Relaxed structures from a DFT study of an adlayer of NiCp on Ni(111)

They can include metastable forms and reference structures, such as a clean host or a free molecule. Learned potentials proposed many of the starting structures, and made any amorphous part.

A slab (C10H10Ni102, net moment 64.2 μB), relaxed in rev-vdW-DF2 with the first 50 atoms held:
122
Lattice="12.3637 0 0 -6.1818 10.7072 0 0 0 25" pbc="T T F"
Ni 0 0 6
Ni 2.473 0 6
Ni 4.946 0 6
Ni 7.418 0 6
Ni 9.891 0 6
Ni -1.236 2.141 6
Ni 1.236 2.141 6
Ni 3.709 2.141 6
Ni 6.182 2.141 6
Ni 8.655 2.141 6
Ni -2.473 4.283 6
Ni 0 4.283 6
Ni 2.473 4.283 6
Ni 4.946 4.283 6
Ni 7.418 4.283 6
Ni -3.709 6.424 6
Ni -1.236 6.424 6
Ni 1.236 6.424 6
Ni 3.709 6.424 6
Ni 6.182 6.424 6
Ni -4.946 8.566 6
Ni -2.473 8.566 6
Ni 0 8.566 6
Ni 2.473 8.566 6
Ni 4.946 8.566 6
Ni 0 1.428 8.019
Ni 2.473 1.428 8.019
Ni 4.946 1.428 8.019
Ni 7.418 1.428 8.019
Ni 9.891 1.428 8.019
Ni -1.236 3.569 8.019
Ni 1.236 3.569 8.019
Ni 3.709 3.569 8.019
Ni 6.182 3.569 8.019
Ni 8.655 3.569 8.019
Ni -2.473 5.71 8.019
Ni 0 5.71 8.019
Ni 2.473 5.71 8.019
Ni 4.946 5.71 8.019
Ni 7.418 5.71 8.019
Ni -3.709 7.852 8.019
Ni -1.236 7.852 8.019
Ni 1.236 7.852 8.019
Ni 3.709 7.852 8.019
Ni 6.182 7.852 8.019
Ni -4.946 9.993 8.019
Ni -2.473 9.993 8.019
Ni 0 9.993 8.019
Ni 2.473 9.993 8.019
Ni 4.946 9.993 8.019
Ni 3.705 0.712 10.033
Ni 6.182 0.713 10.038
Ni 8.668 0.707 10.047
Ni 7.419 2.849 10.032
Ni 9.905 2.845 10.048
Ni -0.014 2.858 10.024
Ni 2.466 2.861 10.004
Ni 4.951 2.855 10.022
Ni -1.238 4.999 10.026
Ni 1.24 4.997 10.036
Ni 3.71 4.991 10.039
Ni 6.181 4.99 10.034
Ni 8.654 4.99 10.03
Ni -2.475 7.14 10.033
Ni 0.001 7.14 10.034
Ni 2.477 7.139 10.033
Ni 4.947 7.134 10.024
Ni 7.418 7.137 10.032
Ni -3.71 9.287 10.039
Ni -1.236 9.279 10.03
Ni 1.238 9.282 10.034
Ni 3.712 9.293 10.042
Ni 6.184 9.289 10.043
Ni 1.221 0.702 10.053
Ni 11.142 0.719 10.071
Ni 1.224 2.19 11.965
Ni 3.692 2.175 11.998
Ni 8.637 2.159 12.008
Ni -2.478 4.297 12.022
Ni -0.006 4.318 12.017
Ni 4.946 4.282 12.047
Ni 7.418 4.285 12.029
Ni -1.239 6.433 12.033
Ni 1.236 6.436 12.035
Ni 3.703 6.417 12.034
Ni 6.181 6.409 12.031
Ni 8.655 6.417 12.034
Ni 4.937 8.512 11.999
Ni 7.432 8.536 12.021
Ni -2.468 8.558 12.029
Ni -0.002 8.566 12.031
Ni 2.466 8.562 12.03
Ni 1.235 10.703 12.037
Ni 9.89 0.004 12.092
Ni 6.175 2.144 12.057
Ni 2.47 4.294 12.05
Ni -3.695 10.693 12.067
Ni -1.233 10.69 12.053
Ni -1.198 2.182 12.151
Ni 6.193 10.637 12.188
C 11.146 0.528 13.862
Ni 4.798 1.436 13.916
Ni 2.304 1.564 13.873
H 10.103 0.15 14.01
C -0.873 1.927 14.146
C 6.103 10.413 14.239
H 10.738 2.644 14.49
H 6.013 9.352 14.479
C 0.444 1.917 14.804
C 0.894 0.564 14.912
H 7.296 2.298 15.033
H 0.443 10.386 15.245
C 6.318 1.908 15.303
C 5.965 0.525 15.419
H 0.75 2.75 15.443
C 5.159 2.69 15.587
H 5.099 3.775 15.566
H 1.564 0.163 15.679
C 4.587 0.45 15.773
C 4.08 1.792 15.876
H -2.16 10.241 15.93
H 3.099 2.087 16.246

A slab (C15H15Ni103, net moment 63.4 μB), relaxed in rev-vdW-DF2 with the first 50 atoms held:
133
Lattice="12.3637 0 0 -6.1818 10.7072 0 0 0 25" pbc="T T F"
Ni 0 0 6
Ni 2.473 0 6
Ni 4.946 0 6
Ni 7.418 0 6
Ni 9.891 0 6
Ni -1.236 2.141 6
Ni 1.236 2.141 6
Ni 3.709 2.141 6
Ni 6.182 2.141 6
Ni 8.655 2.141 6
Ni -2.473 4.283 6
Ni 0 4.283 6
Ni 2.473 4.283 6
Ni 4.946 4.283 6
Ni 7.418 4.283 6
Ni -3.709 6.424 6
Ni -1.236 6.424 6
Ni 1.236 6.424 6
Ni 3.709 6.424 6
Ni 6.182 6.424 6
Ni -4.946 8.566 6
Ni -2.473 8.566 6
Ni 0 8.566 6
Ni 2.473 8.566 6
Ni 4.946 8.566 6
Ni 0 1.428 8.019
Ni 2.473 1.428 8.019
Ni 4.946 1.428 8.019
Ni 7.418 1.428 8.019
Ni 9.891 1.428 8.019
Ni -1.236 3.569 8.019
Ni 1.236 3.569 8.019
Ni 3.709 3.569 8.019
Ni 6.182 3.569 8.019
Ni 8.655 3.569 8.019
Ni -2.473 5.71 8.019
Ni 0 5.71 8.019
Ni 2.473 5.71 8.019
Ni 4.946 5.71 8.019
Ni 7.418 5.71 8.019
Ni -3.709 7.852 8.019
Ni -1.236 7.852 8.019
Ni 1.236 7.852 8.019
Ni 3.709 7.852 8.019
Ni 6.182 7.852 8.019
Ni -4.946 9.993 8.019
Ni -2.473 9.993 8.019
Ni 0 9.993 8.019
Ni 2.473 9.993 8.019
Ni 4.946 9.993 8.019
Ni 1.229 0.714 10.021
Ni 3.715 0.72 10.023
Ni -0.002 2.87 9.998
Ni 2.484 2.863 10.015
Ni 4.936 2.851 10.046
Ni 7.405 2.856 10.007
Ni 9.879 2.865 10.034
Ni 1.221 4.989 10.048
Ni 3.704 5.006 10.027
Ni 6.179 4.999 10.028
Ni 8.668 4.981 10.05
Ni -2.46 7.123 10.033
Ni -0.009 7.128 10.031
Ni 7.416 7.14 10.024
Ni 2.472 7.157 10.036
Ni 4.946 7.151 10.025
Ni -3.706 9.267 10.007
Ni -1.236 9.281 10.015
Ni 1.241 9.291 10.045
Ni 6.188 9.303 10.047
Ni 6.204 0.707 10.052
Ni 8.671 0.696 10.077
Ni 11.119 0.688 10.07
Ni -1.244 4.979 10.081
Ni 3.709 9.292 10.057
Ni 11.125 2.141 11.93
Ni 1.271 2.188 11.954
Ni 6.145 2.157 12.023
Ni 8.573 2.168 11.979
Ni 2.495 4.301 12.028
Ni 4.931 4.292 12.034
Ni 7.374 4.291 12.016
Ni 1.258 6.435 11.997
Ni 3.723 6.429 12.022
Ni 6.173 6.429 12.03
Ni 8.615 6.442 11.99
Ni -4.935 8.569 12.025
Ni -2.475 8.56 12.007
Ni -0.029 8.564 11.989
Ni 4.995 8.566 12.001
Ni -3.675 10.662 11.976
Ni -1.238 10.704 12.011
Ni 3.688 2.132 12.093
Ni -1.236 6.423 12.096
Ni 2.469 8.562 12.07
Ni 7.397 0.047 12.175
Ni 0.08 0.066 12.174
Ni 0.012 4.278 12.151
Ni 9.837 4.255 12.271
Ni 3.781 10.702 12.3
C -1.34 5.301 13.84
C 2.567 9.654 13.839
Ni 2.042 1.115 13.909
Ni 9.843 2.156 13.927
Ni -0.03 2.472 13.903
H -1.242 6.43 13.929
H 2.341 8.546 13.903
C 1.534 10.638 14.191
C -2.608 4.715 14.291
C 3.836 10.142 14.348
H 8.832 5.298 14.362
H 0.514 10.334 14.449
C -0.258 4.512 14.484
H 4.704 9.499 14.506
H 0.729 4.948 14.654
H -1.984 10.161 14.844
C 8.375 0.968 14.978
H 4.439 2.14 15.149
C 3.422 0.133 15.191
C 9.751 0.613 15.16
C 10.04 3.649 15.236
C 3.548 1.55 15.351
C -0.876 3.556 15.374
H -4.506 9.465 15.496
C -4.093 10.47 15.536
H 7.813 1.662 15.603
C 2.293 2.056 15.807
C 1.386 0.95 15.918
H 10.369 0.898 16.014
H 2.082 3.095 16.048
H 9.363 3.421 16.064
H 0.368 0.982 16.297
H -0.403 3.161 16.278

A slab (C15H15Ni103, net moment 64.4 μB), relaxed in rev-vdW-DF2 with the first 50 atoms held:
133
Lattice="12.3637 0 0 -6.1818 10.7072 0 0 0 25" pbc="T T F"
Ni 0 0 6
Ni 2.473 0 6
Ni 4.946 0 6
Ni 7.418 0 6
Ni 9.891 0 6
Ni -1.236 2.141 6
Ni 1.236 2.141 6
Ni 3.709 2.141 6
Ni 6.182 2.141 6
Ni 8.655 2.141 6
Ni -2.473 4.283 6
Ni 0 4.283 6
Ni 2.473 4.283 6
Ni 4.946 4.283 6
Ni 7.418 4.283 6
Ni -3.709 6.424 6
Ni -1.236 6.424 6
Ni 1.236 6.424 6
Ni 3.709 6.424 6
Ni 6.182 6.424 6
Ni -4.946 8.566 6
Ni -2.473 8.566 6
Ni 0 8.566 6
Ni 2.473 8.566 6
Ni 4.946 8.566 6
Ni 0 1.428 8.019
Ni 2.473 1.428 8.019
Ni 4.946 1.428 8.019
Ni 7.418 1.428 8.019
Ni 9.891 1.428 8.019
Ni -1.236 3.569 8.019
Ni 1.236 3.569 8.019
Ni 3.709 3.569 8.019
Ni 6.182 3.569 8.019
Ni 8.655 3.569 8.019
Ni -2.473 5.71 8.019
Ni 0 5.71 8.019
Ni 2.473 5.71 8.019
Ni 4.946 5.71 8.019
Ni 7.418 5.71 8.019
Ni -3.709 7.852 8.019
Ni -1.236 7.852 8.019
Ni 1.236 7.852 8.019
Ni 3.709 7.852 8.019
Ni 6.182 7.852 8.019
Ni -4.946 9.993 8.019
Ni -2.473 9.993 8.019
Ni 0 9.993 8.019
Ni 2.473 9.993 8.019
Ni 4.946 9.993 8.019
Ni 1.235 0.716 10.033
Ni 3.713 0.716 10.03
Ni 4.943 2.846 10.014
Ni 9.892 2.848 10.014
Ni -0.003 2.854 10.044
Ni 2.47 2.862 10.036
Ni 7.411 2.86 10.02
Ni -1.232 4.996 10.025
Ni 1.237 4.999 10.038
Ni 3.702 5.005 10.032
Ni 6.181 4.995 10.03
Ni 8.645 4.997 10.03
Ni -2.467 7.134 10.04
Ni 0.001 7.137 10.036
Ni 4.942 7.134 10.028
Ni 7.429 7.139 10.025
Ni -3.706 9.28 10.031
Ni -1.233 9.281 10.024
Ni 3.71 9.284 10.049
Ni 6.183 9.28 10.027
Ni 6.201 0.706 10.052
Ni 8.665 0.693 10.054
Ni 11.114 0.708 10.068
Ni 2.468 7.16 10.054
Ni 1.242 9.291 10.056
Ni 0.037 0.001 12.027
Ni 2.48 0 12.037
Ni 1.244 2.143 12.035
Ni 3.7 2.137 12.027
Ni 6.147 2.155 12.012
Ni 8.608 2.155 11.965
Ni 4.926 4.259 12.014
Ni 9.845 4.289 12.005
Ni -3.711 6.431 12.039
Ni 1.237 6.427 12.03
Ni 6.202 6.436 12.026
Ni 4.986 8.534 12.011
Ni -4.927 8.566 12.027
Ni -2.473 8.571 12.03
Ni -0.027 8.563 12.008
Ni -1.25 10.705 12.024
Ni -1.219 2.153 12.057
Ni 0.014 4.279 12.056
Ni 2.472 4.285 12.051
Ni 7.395 4.293 12.069
Ni -1.239 6.422 12.064
Ni 3.705 6.42 12.065
Ni 2.468 8.565 12.084
Ni 7.4 0.058 12.169
Ni 3.779 10.69 12.187
Ni 9.688 2.764 13.874
Ni -1.328 4.876 13.93
Ni 5.033 5.635 13.865
C 2.645 9.92 13.859
H 2.447 8.827 14.001
C 7.792 0.21 14.164
C 3.933 10.487 14.23
H 4.805 9.872 14.464
H 0.616 10.621 14.516
C 8.47 1.339 14.826
C 9.868 1.048 14.916
H -0.852 7.515 14.989
H 1.155 5.704 15.063
H 7.417 4.861 15.204
H 5.281 3.203 15.341
C 0.118 5.514 15.33
C -0.946 6.471 15.28
C 6.389 5.159 15.397
H 7.915 2.011 15.488
C 5.261 4.283 15.464
H 6.525 7.401 15.54
C 5.915 6.501 15.565
H 10.56 1.422 15.678
C -0.432 4.263 15.74
C 4.093 5.078 15.675
C -2.152 5.817 15.663
H -3.134 6.28 15.721
C 4.498 6.45 15.738
H 3.079 4.7 15.765
H 0.12 3.334 15.864
C -1.843 4.446 15.944
H 3.841 7.304 15.887
H 9.83 3.715 16.361

A slab (C15H15Ni103, net moment 64.4 μB), relaxed in rev-vdW-DF2 with the first 50 atoms held:
133
Lattice="12.3637 0 0 -6.1818 10.7072 0 0 0 25" pbc="T T F"
Ni 0 0 6
Ni 2.473 0 6
Ni 4.946 0 6
Ni 7.418 0 6
Ni 9.891 0 6
Ni -1.236 2.141 6
Ni 1.236 2.141 6
Ni 3.709 2.141 6
Ni 6.182 2.141 6
Ni 8.655 2.141 6
Ni -2.473 4.283 6
Ni 0 4.283 6
Ni 2.473 4.283 6
Ni 4.946 4.283 6
Ni 7.418 4.283 6
Ni -3.709 6.424 6
Ni -1.236 6.424 6
Ni 1.236 6.424 6
Ni 3.709 6.424 6
Ni 6.182 6.424 6
Ni -4.946 8.566 6
Ni -2.473 8.566 6
Ni 0 8.566 6
Ni 2.473 8.566 6
Ni 4.946 8.566 6
Ni 0 1.428 8.019
Ni 2.473 1.428 8.019
Ni 4.946 1.428 8.019
Ni 7.418 1.428 8.019
Ni 9.891 1.428 8.019
Ni -1.236 3.569 8.019
Ni 1.236 3.569 8.019
Ni 3.709 3.569 8.019
Ni 6.182 3.569 8.019
Ni 8.655 3.569 8.019
Ni -2.473 5.71 8.019
Ni 0 5.71 8.019
Ni 2.473 5.71 8.019
Ni 4.946 5.71 8.019
Ni 7.418 5.71 8.019
Ni -3.709 7.852 8.019
Ni -1.236 7.852 8.019
Ni 1.236 7.852 8.019
Ni 3.709 7.852 8.019
Ni 6.182 7.852 8.019
Ni -4.946 9.993 8.019
Ni -2.473 9.993 8.019
Ni 0 9.993 8.019
Ni 2.473 9.993 8.019
Ni 4.946 9.993 8.019
Ni 1.235 0.717 10.034
Ni 3.712 0.716 10.03
Ni 4.943 2.846 10.014
Ni 9.892 2.848 10.014
Ni -0.003 2.854 10.044
Ni 2.47 2.862 10.036
Ni 7.411 2.86 10.02
Ni -1.232 4.996 10.025
Ni 1.236 4.998 10.039
Ni 3.702 5.004 10.031
Ni 6.18 4.995 10.03
Ni 8.645 4.997 10.03
Ni -2.468 7.134 10.04
Ni 0 7.138 10.035
Ni 4.942 7.134 10.028
Ni 7.428 7.138 10.026
Ni -3.707 9.28 10.031
Ni -1.234 9.281 10.024
Ni 3.71 9.284 10.049
Ni 6.183 9.28 10.027
Ni 6.2 0.706 10.052
Ni 8.665 0.693 10.054
Ni 11.114 0.708 10.067
Ni 2.467 7.16 10.054
Ni 1.242 9.291 10.056
Ni 0.037 0 12.026
Ni 2.48 0 12.037
Ni 1.243 2.143 12.035
Ni 3.699 2.137 12.027
Ni 6.147 2.155 12.013
Ni 8.607 2.154 11.966
Ni 4.925 4.259 12.014
Ni 9.844 4.288 12.004
Ni -3.712 6.431 12.039
Ni 1.235 6.427 12.031
Ni 6.201 6.435 12.028
Ni 4.986 8.533 12.011
Ni -4.928 8.565 12.027
Ni -2.474 8.572 12.03
Ni -0.027 8.564 12.008
Ni -1.25 10.705 12.025
Ni -1.219 2.152 12.056
Ni 0.011 4.279 12.059
Ni 2.471 4.285 12.052
Ni 7.394 4.293 12.069
Ni -1.24 6.423 12.062
Ni 3.703 6.42 12.063
Ni 2.467 8.564 12.083
Ni 7.399 0.058 12.17
Ni 3.779 10.689 12.185
Ni 9.692 2.762 13.874
Ni -1.339 4.885 13.93
Ni 5.022 5.636 13.865
C 2.646 9.918 13.858
H 2.446 8.826 14
C 7.795 0.21 14.164
C 3.936 10.483 14.227
H 4.807 9.866 14.459
H 0.619 10.623 14.517
C 8.476 1.337 14.827
C 9.874 1.044 14.914
H -0.988 7.542 14.993
H 1.102 5.828 15.06
H 7.354 4.733 15.214
C 0.076 5.587 15.328
C -1.031 6.495 15.283
H 5.126 3.2 15.353
C 6.344 5.091 15.403
H 7.923 2.008 15.49
C 5.168 4.28 15.471
H 6.608 7.322 15.535
C 5.948 6.458 15.563
H 10.569 1.416 15.672
C -0.413 4.311 15.737
C 4.048 5.143 15.675
C -2.204 5.784 15.667
H -3.207 6.199 15.727
C 4.529 6.489 15.732
H 3.013 4.824 15.765
H 0.181 3.408 15.856
C -1.831 4.428 15.944
H 3.923 7.38 15.876
H 9.879 3.666 16.365

A slab (C15H15Ni103, net moment 64.5 μB), relaxed in rev-vdW-DF2 with the first 50 atoms held:
133
Lattice="12.3637 0 0 -6.1818 10.7072 0 0 0 25" pbc="T T F"
Ni 0 0 6
Ni 2.473 0 6
Ni 4.946 0 6
Ni 7.418 0 6
Ni 9.891 0 6
Ni -1.236 2.141 6
Ni 1.236 2.141 6
Ni 3.709 2.141 6
Ni 6.182 2.141 6
Ni 8.655 2.141 6
Ni -2.473 4.283 6
Ni 0 4.283 6
Ni 2.473 4.283 6
Ni 4.946 4.283 6
Ni 7.418 4.283 6
Ni -3.709 6.424 6
Ni -1.236 6.424 6
Ni 1.236 6.424 6
Ni 3.709 6.424 6
Ni 6.182 6.424 6
Ni -4.946 8.566 6
Ni -2.473 8.566 6
Ni 0 8.566 6
Ni 2.473 8.566 6
Ni 4.946 8.566 6
Ni 0 1.428 8.019
Ni 2.473 1.428 8.019
Ni 4.946 1.428 8.019
Ni 7.418 1.428 8.019
Ni 9.891 1.428 8.019
Ni -1.236 3.569 8.019
Ni 1.236 3.569 8.019
Ni 3.709 3.569 8.019
Ni 6.182 3.569 8.019
Ni 8.655 3.569 8.019
Ni -2.473 5.71 8.019
Ni 0 5.71 8.019
Ni 2.473 5.71 8.019
Ni 4.946 5.71 8.019
Ni 7.418 5.71 8.019
Ni -3.709 7.852 8.019
Ni -1.236 7.852 8.019
Ni 1.236 7.852 8.019
Ni 3.709 7.852 8.019
Ni 6.182 7.852 8.019
Ni -4.946 9.993 8.019
Ni -2.473 9.993 8.019
Ni 0 9.993 8.019
Ni 2.473 9.993 8.019
Ni 4.946 9.993 8.019
Ni 1.235 0.732 10.049
Ni 3.707 0.71 10.031
Ni 6.191 0.717 10.02
Ni 8.659 0.714 10.033
Ni 11.131 0.729 10.05
Ni 2.471 2.842 10.03
Ni 4.944 2.856 10.041
Ni 7.422 2.857 10.033
Ni 9.905 2.85 10.04
Ni -1.227 4.993 10.043
Ni 3.71 4.989 10.006
Ni 6.178 5 10.039
Ni 8.65 4.999 10.023
Ni -2.474 7.128 10.014
Ni 0.004 7.138 10.042
Ni 2.468 7.138 10.034
Ni 4.948 7.144 10.023
Ni 7.412 7.144 10.037
Ni -3.716 9.285 10.03
Ni -1.236 9.278 10.026
Ni 1.232 9.278 10.036
Ni 3.707 9.28 10.04
Ni 6.178 9.284 10.037
Ni 0.014 2.866 10.073
Ni 1.218 4.991 10.055
Ni 4.969 0.019 12.025
Ni 7.419 0.009 12.025
Ni 9.886 0.007 12.04
Ni 3.734 2.124 12.038
Ni 6.193 2.144 12.031
Ni 8.647 2.145 12.031
Ni 2.505 4.255 11.97
Ni 7.404 4.287 12.035
Ni 9.835 4.304 11.996
Ni -1.261 6.449 12.012
Ni 3.724 6.401 12.002
Ni 6.176 6.43 12.046
Ni 8.637 6.429 12.024
Ni -2.491 8.541 12.01
Ni -4.948 8.57 12.047
Ni 6.188 10.694 12.011
Ni -1.237 2.146 12.094
Ni 1.286 2.16 12.147
Ni 4.949 4.282 12.051
Ni 1.225 6.453 12.064
Ni -0.015 8.585 12.053
Ni 2.456 8.584 12.061
Ni 4.94 8.566 12.057
Ni -3.705 10.698 12.06
Ni -0.06 4.333 12.198
C -0.172 3.008 13.872
Ni 2.489 5.517 13.873
Ni 3.648 7.726 13.927
Ni -2.36 9.903 13.864
H -1.022 2.295 14.015
C 1.211 2.6 14.144
C -0.307 4.403 14.255
H 1.459 1.582 14.461
H -1.268 4.865 14.489
C 1.869 3.737 14.807
C 0.927 4.808 14.926
H 5.713 9.437 14.938
H -0.685 8.03 15.203
C 4.893 8.797 15.256
H 3.136 10.203 15.274
H 2.745 3.583 15.443
C -1.383 8.841 15.396
C 3.531 9.202 15.435
H -0.064 10.663 15.376
H 5.884 6.793 15.479
C 4.986 7.402 15.544
H -3.365 7.782 15.503
C -2.801 8.711 15.546
C -1.056 10.231 15.482
C 3.912 0.252 15.689
H 0.922 5.578 15.705
C -3.346 10.018 15.729
H 3.83 1.331 15.787
C 2.779 8.058 15.83
C 3.677 6.936 15.894
H -4.398 10.254 15.877
H 1.715 8.042 16.051
H 3.441 5.941 16.267

A slab (C20H20Ni104, net moment 63.8 μB), relaxed in rev-vdW-DF2 with the first 50 atoms held:
144
Lattice="12.3637 0 0 -6.1818 10.7072 0 0 0 25" pbc="T T F"
Ni 0 0 6
Ni 2.473 0 6
Ni 4.946 0 6
Ni 7.418 0 6
Ni 9.891 0 6
Ni -1.236 2.141 6
Ni 1.236 2.141 6
Ni 3.709 2.141 6
Ni 6.182 2.141 6
Ni 8.655 2.141 6
Ni -2.473 4.283 6
Ni 0 4.283 6
Ni 2.473 4.283 6
Ni 4.946 4.283 6
Ni 7.418 4.283 6
Ni -3.709 6.424 6
Ni -1.236 6.424 6
Ni 1.236 6.424 6
Ni 3.709 6.424 6
Ni 6.182 6.424 6
Ni -4.946 8.566 6
Ni -2.473 8.566 6
Ni 0 8.566 6
Ni 2.473 8.566 6
Ni 4.946 8.566 6
Ni 0 1.428 8.019
Ni 2.473 1.428 8.019
Ni 4.946 1.428 8.019
Ni 7.418 1.428 8.019
Ni 9.891 1.428 8.019
Ni -1.236 3.569 8.019
Ni 1.236 3.569 8.019
Ni 3.709 3.569 8.019
Ni 6.182 3.569 8.019
Ni 8.655 3.569 8.019
Ni -2.473 5.71 8.019
Ni 0 5.71 8.019
Ni 2.473 5.71 8.019
Ni 4.946 5.71 8.019
Ni 7.418 5.71 8.019
Ni -3.709 7.852 8.019
Ni -1.236 7.852 8.019
Ni 1.236 7.852 8.019
Ni 3.709 7.852 8.019
Ni 6.182 7.852 8.019
Ni -4.946 9.993 8.019
Ni -2.473 9.993 8.019
Ni 0 9.993 8.019
Ni 2.473 9.993 8.019
Ni 4.946 9.993 8.019
Ni 1.228 0.716 10.027
Ni 3.715 0.721 10.019
Ni 6.205 0.711 10.047
Ni 0.006 2.863 10.014
Ni 2.478 2.863 10.028
Ni 4.938 2.852 10.03
Ni 7.406 2.863 10.008
Ni 9.884 2.866 10.037
Ni 1.226 4.989 10.049
Ni 3.704 5.006 10.027
Ni 6.181 5.005 10.029
Ni -2.459 7.123 10.032
Ni -0.008 7.127 10.031
Ni 4.946 7.148 10.027
Ni 7.422 7.146 10.015
Ni 2.467 7.159 10.028
Ni -3.708 9.274 10.012
Ni -1.236 9.282 10.009
Ni 1.24 9.291 10.041
Ni 6.182 9.298 10.047
Ni 8.67 0.697 10.073
Ni 11.115 0.69 10.066
Ni -1.243 4.979 10.08
Ni 8.667 4.982 10.053
Ni 3.711 9.291 10.062
Ni 11.124 2.132 11.943
Ni 1.284 2.165 12.017
Ni 6.148 2.156 12.017
Ni 8.573 2.17 11.971
Ni 2.494 4.296 12.045
Ni 4.935 4.28 12.036
Ni 7.375 4.295 12.037
Ni 1.255 6.435 11.995
Ni 3.705 6.437 12.027
Ni 6.194 6.447 12.041
Ni 8.621 6.449 11.982
Ni -4.933 8.573 12.027
Ni -2.471 8.565 12.001
Ni -0.033 8.563 11.985
Ni 4.987 8.559 12.022
Ni -3.67 10.68 11.984
Ni -1.237 10.705 12.002
Ni 0.053 0.037 12.144
Ni 3.707 2.136 12.053
Ni 0.021 4.275 12.128
Ni -1.232 6.419 12.102
Ni 2.458 8.566 12.063
Ni 7.391 0.047 12.17
Ni 9.844 4.258 12.272
Ni 3.766 10.706 12.297
C 2.515 9.664 13.84
Ni 9.803 2.178 13.933
Ni -0.07 2.554 13.923
C -1.379 5.325 13.861
Ni 4.948 5.723 13.878
H -1.273 6.454 13.94
H 2.298 8.556 13.899
Ni 1.611 0.787 13.961
C 1.472 10.64 14.188
C -2.662 4.755 14.279
H 8.781 5.346 14.312
C 3.778 10.167 14.349
H 0.452 10.331 14.441
C -0.322 4.53 14.542
H 4.658 9.538 14.495
H 0.663 4.962 14.733
H -2.382 9.734 14.701
C 8.303 0.977 14.973
C -3.157 10.374 15.119
C 9.679 0.635 15.16
C 9.946 3.684 15.231
H 4.05 1.657 15.273
H 3.104 4.083 15.277
H -4.899 8.972 15.295
C 3.158 1.054 15.427
H 5.738 3.462 15.427
C -0.974 3.58 15.413
C 3.916 4.785 15.449
C -4.489 9.97 15.438
C 5.309 4.457 15.522
H 7.738 1.672 15.594
C 3.792 6.203 15.581
H 2.862 6.768 15.559
C 6.039 5.671 15.7
C 5.102 6.75 15.736
H 7.118 5.762 15.794
C 0.999 0.403 15.948
C 1.907 1.513 15.941
H 5.344 7.801 15.869
H 10.288 0.934 16.015
H 9.242 3.462 16.04
H -0.022 0.413 16.319
H 1.706 2.51 16.325
H -0.531 3.153 16.316

A slab (C20H20Ni104, net moment 64.1 μB), relaxed in rev-vdW-DF2 with the first 50 atoms held:
144
Lattice="12.3637 0 0 -6.1818 10.7072 0 0 0 25" pbc="T T F"
Ni 0 0 6
Ni 2.473 0 6
Ni 4.946 0 6
Ni 7.418 0 6
Ni 9.891 0 6
Ni -1.236 2.141 6
Ni 1.236 2.141 6
Ni 3.709 2.141 6
Ni 6.182 2.141 6
Ni 8.655 2.141 6
Ni -2.473 4.283 6
Ni 0 4.283 6
Ni 2.473 4.283 6
Ni 4.946 4.283 6
Ni 7.418 4.283 6
Ni -3.709 6.424 6
Ni -1.236 6.424 6
Ni 1.236 6.424 6
Ni 3.709 6.424 6
Ni 6.182 6.424 6
Ni -4.946 8.566 6
Ni -2.473 8.566 6
Ni 0 8.566 6
Ni 2.473 8.566 6
Ni 4.946 8.566 6
Ni 0 1.428 8.019
Ni 2.473 1.428 8.019
Ni 4.946 1.428 8.019
Ni 7.418 1.428 8.019
Ni 9.891 1.428 8.019
Ni -1.236 3.569 8.019
Ni 1.236 3.569 8.019
Ni 3.709 3.569 8.019
Ni 6.182 3.569 8.019
Ni 8.655 3.569 8.019
Ni -2.473 5.71 8.019
Ni 0 5.71 8.019
Ni 2.473 5.71 8.019
Ni 4.946 5.71 8.019
Ni 7.418 5.71 8.019
Ni -3.709 7.852 8.019
Ni -1.236 7.852 8.019
Ni 1.236 7.852 8.019
Ni 3.709 7.852 8.019
Ni 6.182 7.852 8.019
Ni -4.946 9.993 8.019
Ni -2.473 9.993 8.019
Ni 0 9.993 8.019
Ni 2.473 9.993 8.019
Ni 4.946 9.993 8.019
Ni 1.231 0.717 9.994
Ni 3.711 0.716 10.033
Ni 6.179 0.708 10.041
Ni 8.669 0.7 10.046
Ni 11.113 0.718 10.029
Ni 4.947 2.845 10.03
Ni 7.417 2.846 10.023
Ni -0.011 2.865 10.029
Ni 2.477 2.874 10.049
Ni 9.883 2.86 10.029
Ni -1.218 4.99 10.047
Ni 3.701 4.986 10.026
Ni 6.171 5.003 10.005
Ni 8.662 5.002 10.024
Ni -2.469 7.144 10.04
Ni 0.014 7.128 10.043
Ni 2.464 7.143 10.043
Ni 7.427 7.142 10.03
Ni 4.95 7.15 10.026
Ni -3.71 9.278 10.032
Ni -1.236 9.28 10.042
Ni 1.252 9.272 10.043
Ni 6.168 9.267 10.049
Ni 1.241 4.981 10.069
Ni 3.725 9.283 10.069
Ni -0.019 0.032 11.965
Ni 2.446 0.016 12.014
Ni 7.404 0.013 12.008
Ni 1.199 2.142 11.967
Ni 6.193 2.142 12.049
Ni 11.094 2.16 12.021
Ni 4.973 4.274 12.002
Ni 7.397 4.295 11.989
Ni -3.704 6.415 12.047
Ni -1.256 6.429 12.007
Ni 3.744 6.404 11.951
Ni 6.204 6.406 12.002
Ni 0.002 8.565 12.021
Ni 4.941 0.001 12.079
Ni 3.735 2.139 12.05
Ni 8.643 2.142 12.05
Ni 9.883 4.292 12.053
Ni 1.228 6.418 12.086
Ni -4.93 8.545 12.051
Ni -2.476 8.569 12.077
Ni 2.474 8.575 12.086
Ni 9.925 0.027 12.155
Ni -0.007 4.24 12.155
Ni 2.54 4.296 12.197
Ni 4.968 8.501 12.198
Ni 2.277 1.551 13.897
Ni 8.514 3.641 13.879
C 1.436 5.091 13.858
C 3.73 9.058 13.859
Ni -5.151 10.108 13.897
H 1.239 6.187 13.99
H 2.683 8.68 13.991
Ni -2.624 10.076 14.023
C 0.399 4.1 14.164
C 2.72 4.522 14.242
C 4.867 8.233 14.243
C 4.068 10.452 14.165
H 9.491 0.471 14.473
H -0.609 4.394 14.474
H 3.599 5.13 14.464
H 4.781 7.167 14.464
H -1.154 7.72 14.806
C 1.065 2.984 14.851
C 2.465 3.266 14.943
C 5.825 9.083 14.944
H 0.134 10.1 14.865
C 5.368 10.435 14.852
H 6.004 3.497 15.24
H 7.326 5.859 15.233
C -1.557 8.654 15.193
C -0.875 9.913 15.225
C 7.068 3.634 15.423
C 7.766 4.882 15.419
H 11.83 0.529 15.537
H 0.513 2.339 15.536
C 9.152 4.613 15.647
H 7.801 1.532 15.712
C 8.023 2.596 15.653
H 3.14 2.899 15.722
H -2.421 5.358 15.698
H 6.485 8.682 15.721
C -2.858 8.841 15.745
C 4.427 0.17 15.798
C 9.311 3.2 15.793
H -3.61 8.065 15.868
H 4.667 1.215 15.977
H 10.246 2.677 15.981
C -2.986 10.217 16.122
H -3.836 10.665 16.633
